Relaxed structures: amorphous Hf55Si26Al19 oxide

A learned potential made each cell by melting and quenching, and DFT then relaxed it at 0 K.

A cell of the glass, with its volume free (Al6Hf19O65Si9), relaxed in r2SCAN+rVV10:
99
Lattice="10.9456 0 0 0 10.9456 0 0 0 10.9456" pbc="T T T"
O 8.518 6.253 0.242
Hf 1.739 4.597 0.266
O 5.118 9.457 0.307
O 1.856 2.596 0.44
Hf 9.708 10.38 0.36
O 4.713 2.436 0.61
O 8.881 1.389 0.888
O 1.278 6.632 0.938
Hf 10.691 2.479 0.993
Si 7.796 2.573 1.263
Al 10.937 7.818 1.282
O 0.361 9.546 1.437
O 3.354 5.009 1.452
O 8.872 3.735 1.675
Si 4.614 9.073 1.756
O 8.48 9.786 1.795
O 4.703 7.359 1.878
O 0.635 4.002 2.108
O 3.02 9.112 2.08
Hf 4.634 3.559 2.223
Hf 8.468 5.732 2.158
O 6.161 5.124 2.39
Hf 2.683 6.9 2.409
O 6.772 2.345 2.493
O 9.941 7.084 2.566
O 7.245 7.386 2.588
O 0.378 1.358 2.829
Si 5.841 6.646 2.87
O 5.527 9.675 2.908
O 2.991 2.55 2.967
Hf 1.337 10.082 3.14
Al 1.285 2.853 3.252
O 1.227 8.001 3.449
Hf 7.455 9.5 3.377
O 2.92 5.74 3.91
O 7.966 0.377 4.157
O 5.063 3.031 4.168
O 8.898 5.291 4.165
O 2.6 0.06 4.276
O 5.342 6.9 4.342
O 10.718 9.84 4.453
Hf 6.815 2.079 4.624
Hf 10.368 7.709 4.555
Hf 3.624 1.652 4.726
O 8.462 8.442 4.774
O 1.371 3.501 4.883
O 5.314 0.65 5.038
O 8.905 2.657 4.96
Hf 9.745 0.521 5.238
Al 1.974 5.153 5.18
Si 8.593 4.235 5.346
O 0.637 6.261 5.494
O 6.941 4.011 5.619
O 6.233 9.422 5.689
Al 5.356 7.847 5.763
O 0.174 1.462 6.204
O 3.761 8.027 6.35
Si 5.84 10.859 6.521
O 3.202 2.192 6.557
O 9.843 7.722 6.635
O 6.898 1.224 6.669
O 2.669 4.673 6.735
O 6.676 7.081 6.701
O 8.921 4.873 6.794
O 8.945 10.546 6.805
Hf 1.26 2.877 6.955
Hf 8.051 8.634 6.981
Hf 6.696 5.191 7.355
O 1.298 8.547 7.386
O 4.505 0.163 7.473
Hf 0.363 6.691 7.487
O 0.302 4.479 7.709
Si 2.846 8.185 7.658
O 4.84 5.431 7.963
O 6.586 9.994 7.966
Al 3.677 1.61 8.204
Si 3.276 5.232 8.153
O 2.438 6.652 8.228
Hf 8.019 0.721 8.429
O 9.128 2.328 8.494
O 1.895 1.958 8.616
Hf 9.521 4.225 8.829
O 4.916 2.738 8.877
O 8.096 7.86 8.871
O 3.689 8.807 8.857
O 7.636 4.883 8.979
O 10.166 6.325 9.132
Hf 4.979 10.162 9.426
O 2.732 4.544 9.493
O 8.916 10.406 9.555
O 3.483 0.543 9.815
O 6.342 0.863 9.812
Si 9.042 7.199 9.974
Al 1.904 1.283 10.233
Si 5.67 2.32 10.25
O 10.715 3.941 10.501
O 0.297 0.775 10.805
O 9.974 8.28 10.794
O 7.03 3.054 10.853

A cell of the glass, with its volume free (Al6Hf19O65Si9), relaxed in r2SCAN+rVV10:
99
Lattice="10.5929 0 0 0 10.5929 0 0 0 10.5929" pbc="T T T"
Hf 2.31 7.535 0.208
Si 0.678 1.905 0.317
Si 5.439 7.501 0.323
O 7.177 1.333 0.528
O 5.823 9.06 0.69
O 0.905 9.795 1.21
Si 3.9 3.74 1.336
O 3.398 9.116 1.267
O 9.015 3.261 1.397
Hf 7.457 9.796 1.593
Si 7.974 2.085 1.719
O 5.213 4.578 1.654
O 5.093 7.02 1.85
O 0.764 1.966 1.927
O 9.224 8.894 1.91
O 1.971 6.891 2.14
O 4.011 2.286 2.152
O 2.562 4.268 2.206
O 8.656 0.737 2.383
O 10.247 5.69 2.785
Hf 4.842 8.856 2.798
Hf 10.52 10.446 2.764
O 5.826 0.09 2.933
O 7.149 2.809 2.906
O 7.08 8.336 2.991
Al 1.433 5.364 3.078
Hf 8.93 7.382 3.191
Hf 2.262 2.349 3.326
Hf 9.103 4.096 3.275
O 7.681 5.597 3.339
Hf 5.658 5.594 3.35
Al 1.812 7.955 3.548
O 1.605 0.478 3.7
O 0.163 8.505 3.814
Hf 5.56 1.974 3.925
O 3.115 9.037 3.914
O 9.61 2.303 4.155
O 1.117 3.842 4.175
O 5.226 3.942 4.318
O 4.896 7.305 4.272
O 1.834 6.439 4.55
O 3.707 1.656 4.664
O 9.486 10.443 4.801
Si 8.825 1.287 5.146
O 8.954 7.238 5.181
O 9.362 4.517 5.304
O 7.174 1.48 5.365
Hf 2.751 10.493 5.357
O 1.236 1.533 5.975
O 4.648 9.806 5.986
Hf 0.306 3.388 6.106
O 6.31 6.358 6.134
Hf 10.05 8.803 6.059
O 1.363 9.348 6.091
Si 1.863 6.325 6.191
Hf 8.109 5.723 6.317
Hf 4.93 7.791 6.264
O 9.236 1.952 6.61
O 1.824 4.763 6.618
O 8.144 9.233 6.602
O 3.184 7.055 6.738
O 0.454 6.9 6.797
O 7.143 3.931 6.939
Al 7.553 2.088 7.281
O 3.069 0.604 7.426
Si 1.552 1.181 7.583
O 4.319 4.441 7.62
O 5.712 2.203 7.754
Hf 5.07 0.183 7.937
Si 5.768 3.848 7.913
O 10.06 4.458 7.887
O 1.538 2.744 8.029
O 5.74 8.725 8.022
O 0.418 0.284 8.242
O 8.213 6.603 8.161
O 7.319 0.458 8.275
O 9.898 8.51 8.277
Hf 7.718 8.83 8.398
Hf 2.659 4.285 8.67
Hf 10.411 6.568 8.791
O 8.52 2.611 9.011
Si 9.636 3.755 9.33
O 6.318 4.454 9.296
O 1.733 5.954 9.287
Al 7.477 5.663 9.57
O 2.13 9.151 9.597
O 4.492 0.203 9.715
Al 8.262 0.967 9.755
Hf 0.143 9.665 9.895
O 9.105 5.153 10.03
O 4.155 7.08 10.05
O 8.414 9.741 10.141
O 0.38 3.343 10.172
O 2.001 1.173 10.366
O 3.468 3.701 10.375
O 6.896 7.046 10.365
O 0.209 7.59 10.442
O 9.951 0.997 10.522
Al 3.06 10.353 10.59

A cell of the glass, with its volume free (Al8Hf19O68Si9), relaxed in r2SCAN+rVV10:
104
Lattice="10.9241 0 0 0 10.9241 0 0 0 10.9241" pbc="T T T"
Hf 6.014 5.537 0.04
Si 1.515 7.942 0.059
Hf 3.11 10.763 0.055
O 3.064 7.455 0.169
O 9.047 7.506 0.233
O 10.109 5.432 0.264
Hf 7.828 9.216 0.334
Hf 4.679 2.55 0.557
O 6.157 7.564 0.596
O 6.448 3.508 0.695
O 2.785 1.792 0.923
O 9.053 2.712 0.903
O 1.864 4.888 0.894
O 4.362 9.428 0.952
Hf 0.046 3.793 1.168
Si 9.325 6.267 1.511
O 0.791 7.868 1.49
O 1.681 10.569 1.491
O 7.785 5.581 1.585
O 9.381 9.678 1.745
O 4.706 5.947 1.862
O 6.81 9.446 2.044
Hf 7.395 2.645 2.237
Hf 5.09 8.096 2.321
Hf 0.337 9.635 2.391
O 5.753 1.517 2.465
Si 2.472 2.144 2.489
O 3.638 3.431 2.512
Hf 2.876 5.578 2.515
O 10.152 5.061 2.586
O 1.062 2.884 2.673
O 9.36 7.324 2.866
O 3.129 7.632 3.034
Al 7.137 5.616 3.195
O 6.361 4.049 3.365
Hf 8.123 8.857 3.383
O 3.029 1.024 3.462
O 8.99 2.445 3.47
O 6.623 7.239 3.538
O 0.109 0.397 3.692
Al 4.736 3.728 3.892
O 8.563 10.81 3.9
O 5.051 9.289 4.038
Si 9.631 1.133 4.075
O 1.299 6.339 4.086
Hf 4.831 0.429 4.227
Si 2.119 7.731 4.328
O 1.144 9.039 4.298
O 3.829 5.166 4.353
O 8.219 5.437 4.538
Hf 10.27 5.581 4.608
O 4.629 2.439 5.048
O 6.431 0.605 5.35
O 7.709 8.85 5.358
O 0.079 4.114 5.579
O 9.74 1.143 5.713
O 3.044 7.702 5.659
Al 4.616 8.709 5.712
Hf 0.686 10.679 5.723
O 3.661 10.379 5.754
Hf 7.413 6.665 5.983
O 9.646 6.986 5.974
Hf 8.102 10.786 6.011
O 1.497 1.422 6.144
O 5.409 7.027 6.071
O 2.805 3.722 6.368
Hf 3.818 5.699 6.393
Al 1.154 3.104 6.501
Si 4.236 2.918 6.586
O 10.011 9.698 6.554
O 5.118 4.252 6.875
O 7.648 5.094 7.087
Al 9.504 8.155 7.259
O 5.329 9.348 7.266
O 1.576 9.921 7.458
O 4.273 1.659 7.552
O 7.723 7.945 7.697
Hf 3.505 10.745 7.749
O 7.614 10.541 7.907
O 2.694 5.866 7.979
Si 6.722 9.22 8.12
O 0.89 2.999 8.224
Si 8.354 4.749 8.498
O 9.67 5.697 8.533
O 8.599 3.146 8.814
O 10.212 8.383 8.845
Al 0.403 9.775 8.793
O 10.66 0.561 8.978
Si 0.93 1.751 9.191
O 2.284 0.874 9.274
O 3.792 9.552 9.358
O 4.781 6.633 9.633
O 7.366 5.304 9.655
O 6.391 9.07 9.684
Al 10.137 6.72 9.838
Hf 2.957 5.723 9.883
O 1.006 6.779 9.968
Hf 9.143 1.74 10.081
Al 4.784 8.343 10.329
O 1.337 9.388 10.252
O 4.26 4.242 10.441
O 4.782 0.952 10.486
O 8.168 0.149 10.632
O 0.273 2.342 10.586

A cell of the glass, with its volume free (Al6Hf19O65Si9), relaxed in r2SCAN+rVV10:
99
Lattice="10.686 0 0 0 10.686 0 0 0 10.686" pbc="T T T"
O 1.414 7.237 0.127
Si 9.72 8.952 0.194
Hf 1.456 0.949 0.267
O 6.48 1.797 0.262
O 0.155 10.069 0.489
Al 9.571 2.98 0.698
O 7.851 3.76 0.817
O 10.228 4.712 0.762
O 5.774 6.717 0.936
O 3.191 0.196 1.058
O 0.613 2.512 1.1
Hf 4.21 4.692 1.131
O 2.232 4.818 1.115
O 6.11 9.259 1.065
O 4.494 2.735 1.294
Hf 7.461 5.642 1.315
O 9.635 7.708 1.255
O 3.78 8.394 1.609
Si 5.344 8.041 1.806
O 8.95 1.965 2.022
Hf 2.207 6.962 1.964
Al 0.901 4.185 2.145
Hf 6.612 2.539 2.168
O 5.886 4.631 2.598
Al 3.262 9.886 2.645
O 3.669 5.897 2.772
O 0.66 6.067 2.802
O 7.026 0.7 2.881
Al 9.878 7.01 2.877
O 8.381 6.067 3.08
O 1.966 8.643 3.151
O 5.655 7.556 3.33
O 10.272 3.842 3.423
Si 9.221 2.553 3.502
O 1.934 3.303 3.541
O 4.922 9.938 3.559
O 5.111 1.985 3.729
O 2.606 0.389 3.793
O 7.804 3.321 3.777
Si 5.862 0.543 3.941
O 10.134 8.233 4.102
Hf 4.96 5.59 4.273
Hf 3.204 2.084 4.483
O 10.002 1.763 4.652
Al 0.611 3.004 4.822
Hf 7.823 5.127 5.021
Hf 1.533 8.709 5.134
Hf 5.785 8.649 5.237
O 6.007 4.192 5.396
O 3.56 4.631 5.416
O 7.797 8.846 5.358
O 6.236 0.229 5.477
O 6.217 6.64 5.478
Si 9.206 8.107 5.475
O 3.612 8.552 5.611
O 1.611 6.888 5.732
O 9.019 6.538 5.79
O 1.741 2.028 5.875
O 0.544 4.301 6.183
O 8.644 3.919 6.287
O 4.325 1.904 6.394
O 10.367 8.771 6.444
Hf 2.241 5.396 6.837
O 1.885 9.985 6.784
Hf 4.886 3.893 7.082
Si 9.961 3.939 7.17
O 5.353 9.281 7.17
Al 3.528 9.27 7.343
Hf 5.737 0.607 7.457
O 10.238 2.373 7.585
O 4.247 5.857 7.675
Hf 2.465 1.673 7.762
O 2.883 3.639 7.771
O 7.541 1.747 7.921
O 6.528 4.652 8.127
Hf 0.374 9.554 8.166
O 9.394 10.61 8.208
O 3.815 0.21 8.26
Si 9.108 1.477 8.351
O 9.825 4.817 8.495
O 5.259 2.404 8.727
O 1.444 6.033 8.659
O 2.634 8.359 8.664
O 1.114 0.581 8.959
Hf 5.65 6.216 9.187
O 6.4 8.031 9.331
O 10.171 8.173 9.45
Hf 7.032 3.168 9.548
Si 2.422 7.002 9.543
O 5.984 10.571 9.484
O 9.043 2.259 9.819
O 2.812 2.06 9.889
Hf 10.19 6.067 9.967
O 8.174 6.132 10.22
O 3.763 6.332 10.189
Si 6.724 9.332 10.228
Hf 4.558 1.248 10.457
O 5.759 4.595 10.46
O 8.287 9.594 10.547

A cell of the glass, with its volume free (Al6Hf19O65Si9), relaxed in r2SCAN+rVV10:
99
Lattice="10.8511 0 0 0 10.8511 0 0 0 10.8511" pbc="T T T"
O 7.552 6.944 0.142
Al 6.632 2.913 0.491
O 5.054 6.275 0.579
Hf 2.214 8.831 0.841
O 7.407 1.447 1.042
Hf 0.889 5.711 1.028
Hf 4.047 4.683 1.11
O 9.659 5.417 1.233
Si 6.338 7.043 1.211
O 8.683 9.83 1.164
O 0.644 9.95 1.375
Al 10.791 0.672 1.55
Si 2.794 1.755 1.555
O 5.952 3.875 1.811
O 0.576 7.469 1.882
O 5.871 8.439 1.901
O 1.203 1.776 1.986
O 3.156 3.197 2.239
O 3.707 0.697 2.296
O 2.858 5.857 2.301
Hf 9.985 8.73 2.442
O 6.824 6.194 2.549
Hf 7.642 0.166 2.667
O 0.634 4.581 2.728
O 3.081 8.37 2.673
O 9.626 0.78 2.865
Si 6.689 4.648 3.06
O 8.122 3.944 3.202
O 5.823 10.802 3.392
Si 2.829 6.942 3.519
O 9.239 7.116 3.542
Hf 9.693 5.057 3.551
Hf 4.925 8.957 3.609
O 8.154 9.211 3.572
Hf 1.486 3.001 3.785
Al 4.44 0.956 3.987
O 0.041 9.381 4.006
O 5.699 4.597 4.301
O 4.206 7.013 4.424
O 10.404 3.245 4.494
Si 7.951 7.779 4.506
O 0.911 1.071 4.624
O 7.732 1.325 4.557
O 3.073 1.952 4.632
O 1.612 6.91 4.553
O 3.707 10.275 4.671
Hf 9.805 1.374 4.816
O 6.318 8.147 4.906
O 2.421 4.359 4.951
O 7.723 6.119 5.098
Al 2.343 0.313 5.435
O 5.276 1.865 5.373
O 10.172 5.451 5.604
Hf 5.637 6.034 5.683
Si 6.734 1.405 5.918
Hf 10.588 9.215 5.88
O 8.639 8.31 5.979
Hf 1.245 5.652 6.091
O 9.705 0.06 6.259
Hf 3.41 3.079 6.408
O 1.541 9.855 6.41
O 6.664 10.754 6.502
O 4.54 4.735 6.686
O 0.067 7.428 6.912
O 2.753 1.059 7.023
O 7.244 2.537 6.975
Hf 8.877 6.373 6.981
O 1.461 3.751 7.051
O 6.818 6.904 7.294
Hf 6.9 9.024 7.412
O 1.85 6.062 8.034
Al 1.688 10.726 7.963
O 8.752 4.707 8.124
O 0.454 0.967 8.438
Al 7.959 3.169 8.432
O 5.241 9.139 8.494
O 3.32 3.098 8.635
O 8.172 9.613 8.762
O 9.39 7.127 8.895
Hf 0.65 7.46 8.923
O 8.739 1.662 9.005
Hf 1.543 4.236 9
O 1.346 9.331 9.045
O 4.51 0.739 9.117
Si 10.345 1.696 9.435
Si 3.92 2.087 9.741
O 10.833 3.189 9.698
Si 4.907 10.104 9.745
O 0.135 5.617 9.941
O 7.56 3.819 10.131
Hf 8.837 5.605 10.227
Hf 8.137 10.783 10.324
O 1.877 7.244 10.63
O 6.24 10.415 10.587
O 4.972 2.941 10.652
O 3.712 9.617 10.714
O 10.098 0.898 10.836
O 2.732 1.668 10.787
O 2.435 4.58 10.819

A cell of the glass, with its volume free (Al8Hf19O68Si9), relaxed in r2SCAN+rVV10:
104
Lattice="10.8623 0 0 0 10.8623 0 0 0 10.8623" pbc="T T T"
O 4.045 8.048 0.126
Hf 1.601 4.227 0.187
O 9.143 1.527 0.466
O 8.599 5.228 0.731
Al 0.247 8.708 0.814
O 4.4 1.256 0.909
Hf 6.765 4.457 0.934
O 5.01 5.707 1.025
O 10.58 10.362 0.977
Hf 3.538 9.646 1.199
O 9.935 7.657 1.522
O 2.19 3.255 1.849
O 1.708 8.694 1.801
O 1.119 5.724 1.942
O 7.609 3.063 2.022
O 10.44 3.628 2.06
Hf 9.907 5.71 2.151
Hf 9.28 1.958 2.427
O 2.57 0.172 2.463
O 4.963 3.556 2.476
O 5.188 9.844 2.458
Hf 3.576 1.972 2.628
O 3.669 7.4 2.843
O 8.045 9.503 2.852
O 6.733 5.105 2.998
Al 9.235 8.349 3.034
Hf 4.678 5.604 3.13
Al 6.752 10.512 3.274
O 7.585 1.222 3.463
Hf 1.167 3.913 3.545
O 8.626 6.766 3.488
Hf 1.725 7.083 3.494
Hf 1.048 10.246 3.526
O 10.297 0.6 3.585
O 2.812 5.194 3.794
O 0.002 8.52 3.767
Hf 6.552 3.009 3.869
O 4.983 1.584 4
O 10.816 5.524 4.091
O 2.193 2.214 4.191
O 5.762 7.066 4.186
Hf 4.64 8.706 4.22
O 2.536 9.021 4.398
O 10.312 2.855 4.547
O 5.988 10.138 4.85
Hf 7.375 6.029 4.853
O 8.107 4.144 4.988
O 5.435 4.515 5.105
Al 10.37 1.236 5.402
O 0.965 0.055 5.488
Al 5.175 0.714 5.544
O 1.913 6.951 5.592
O 1.354 4.216 5.723
O 3.561 0.07 5.917
O 6.504 1.881 5.915
Hf 10.013 4.431 5.896
Hf 2.28 1.636 6.132
O 9.106 6.388 6.123
O 4.368 8.185 6.124
O 8.967 0.942 6.364
O 3.983 2.635 6.419
Si 2.013 5.544 6.425
Si 4.677 4.077 6.502
Hf 2.484 8.94 6.55
O 3.557 5.207 6.815
O 0.396 2.096 6.89
O 6.873 7.008 6.947
Si 7.543 1.242 7
Si 8.456 7.14 7.439
O 6.849 10.754 7.52
O 0.907 5.668 7.634
O 0.748 8.751 7.59
O 9.439 3.989 7.695
O 5.737 4.052 7.72
O 8.819 8.76 7.74
Hf 5.039 7.722 8.025
O 2.935 7.42 8.097
O 3.739 9.671 8.1
O 2.146 0.975 8.246
O 7.503 2.181 8.359
Al 0.567 1.793 8.621
Al 10.338 9.383 8.619
Al 7.486 9.665 8.688
O 9.07 6.491 8.767
Si 6.583 3.379 8.89
Si 3.296 0.05 8.995
Hf 1.308 6.968 9.08
O 10.587 0.325 9.231
O 4.535 1.099 9.181
O 6.212 8.695 9.184
O 5.073 6.195 9.326
Hf 9.508 4.701 9.52
O 7.484 4.418 9.713
O 0.323 3.123 9.776
O 0.225 8.458 9.97
O 8.651 10.02 9.956
O 3.103 3.132 10.235
O 5.728 3.044 10.309
Si 4.347 2.136 10.417
O 0.226 5.649 10.354
O 2.689 5.909 10.42
O 2.735 10.45 10.432
Si 9.687 0.184 10.669
Si 4.232 6.488 10.654
